Relaxed crystal structures

Y2NiRuO6 (P21/c), relaxed in r2SCAN+U:
{"group": "P2_1/c", "cell": {"a": 5.251, "b": 5.738, "c": 9.181, "beta": 125.25}, "sites": [["Y", "4e", 0.2217, 0.0794, 0.7496], ["Ni", "2a", 0, 0, 0], ["Ru", "2d", 0.5, 0, 0.5], ["O", "4e", 0.1286, 0.19, 0.4428], ["O", "4e", 0.2594, 0.6948, 0.4394], ["O", "4e", 0.3779, 0.043, 0.2562]]}

Ca2NiOsO6 (P21/c), relaxed in r2SCAN+U:
{"group": "P2_1/c", "cell": {"a": 5.351, "b": 5.558, "c": 9.275, "beta": 124.7}, "sites": [["Ca", "4e", 0.2326, 0.0592, 0.7484], ["Ni", "2a", 0, 0, 0], ["Os", "2d", 0.5, 0, 0.5], ["O", "4e", 0.1595, 0.194, 0.4508], ["O", "4e", 0.2675, 0.7116, 0.4523], ["O", "4e", 0.3523, 0.0278, 0.2583]]}

La2NiTcO6 (P21/c), relaxed in r2SCAN+U:
{"group": "P2_1/c", "cell": {"a": 8.04, "b": 5.537, "c": 5.606, "beta": 90.53}, "sites": [["La", "4e", 0.7734, 0.49, 0.0416], ["Ni", "2a", 0, 0, 0], ["Tc", "2b", 0.5, 0, 0], ["O", "4e", 0.0361, 0.7028, 0.2035], ["O", "4e", 0.4503, 0.7188, 0.2192], ["O", "4e", 0.2585, 0.0812, 0.0164]]}

Ac2NiTcO6 (P21/c), relaxed in r2SCAN+U:
{"group": "P2_1/c", "cell": {"a": 8.218, "b": 5.618, "c": 5.588, "beta": 90.71}, "sites": [["Ac", "4e", 0.7735, 0.5011, 0.002], ["Ni", "2a", 0, 0, 0], ["Tc", "2b", 0.5, 0, 0], ["O", "4e", 0.0114, 0.716, 0.216], ["O", "4e", 0.4828, 0.7927, 0.2928], ["O", "4e", 0.2574, 0.0313, -0.0026]]}

Ac2NiReO6 (P21/c), relaxed in r2SCAN+U:
{"group": "P2_1/c", "cell": {"a": 8.256, "b": 5.63, "c": 5.584, "beta": 90.86}, "sites": [["Ac", "4e", 0.7746, 0.5011, 0.0027], ["Ni", "2a", 0, 0, 0], ["Re", "2b", 0.5, 0, 0], ["O", "4e", 0.0136, 0.7161, 0.2161], ["O", "4e", 0.4792, 0.7883, 0.2885], ["O", "4e", 0.2565, 0.0377, -0.0019]]}

MgNiTc2O6 (R-3), relaxed in r2SCAN+U:
{"group": "R-3", "cell": {"a": 5.066, "c": 28.51}, "sites": [["Mg", "6c", 0, 0, 0.1774], ["Ni", "6c", 0, 0, 0.3249], ["Tc", "6c", 0, 0, 0.0771], ["Tc", "6c", 0, 0, 0.4222], ["O", "18f", 0.6887, 0.9918, 0.124], ["O", "18f", 0.6867, 0.9976, 0.6241]]}

MgNiTc2O6 (R3), relaxed in r2SCAN+U:
{"group": "R3", "cell": {"a": 5.054, "c": 14.308}, "sites": [["Mg", "3a", 0, 0, 0.3548], ["Ni", "3a", 0, 0, 0.6511], ["Tc", "3a", 0, 0, 0.1568], ["Tc", "3a", 0, 0, 0.8469], ["O", "9b", 0.3127, 0.0045, 0.2499], ["O", "9b", 0.6878, 0.9944, 0.7537]]}

MgNiTc2O6 (R3), relaxed in r2SCAN+U:
{"group": "R3", "cell": {"a": 5.133, "c": 13.846}, "sites": [["Tc", "3a", 0, 0, 0.158], ["Tc", "3a", 0, 0, 0.3514], ["Ni", "3a", 0, 0, 0.6558], ["Mg", "3a", 0, 0, 0.8582], ["O", "9b", 0.3006, -0.0003, 0.2552], ["O", "9b", 0.6818, -0.0005, 0.7554]]}

MgNiTc2O6 (R32), relaxed in r2SCAN+U:
{"group": "R32", "cell": {"a": 5.133, "c": 27.676}, "sites": [["Tc", "6c", 0, 0, 0.0489], ["Tc", "6c", 0, 0, 0.4524], ["Ni", "6c", 0, 0, 0.2003], ["Mg", "6c", 0, 0, 0.3014], ["O", "9d", 0.7011, 0, 0], ["O", "9e", 0.6963, 0, 0.5], ["O", "18f", 0.3176, -0.0013, 0.25]]}
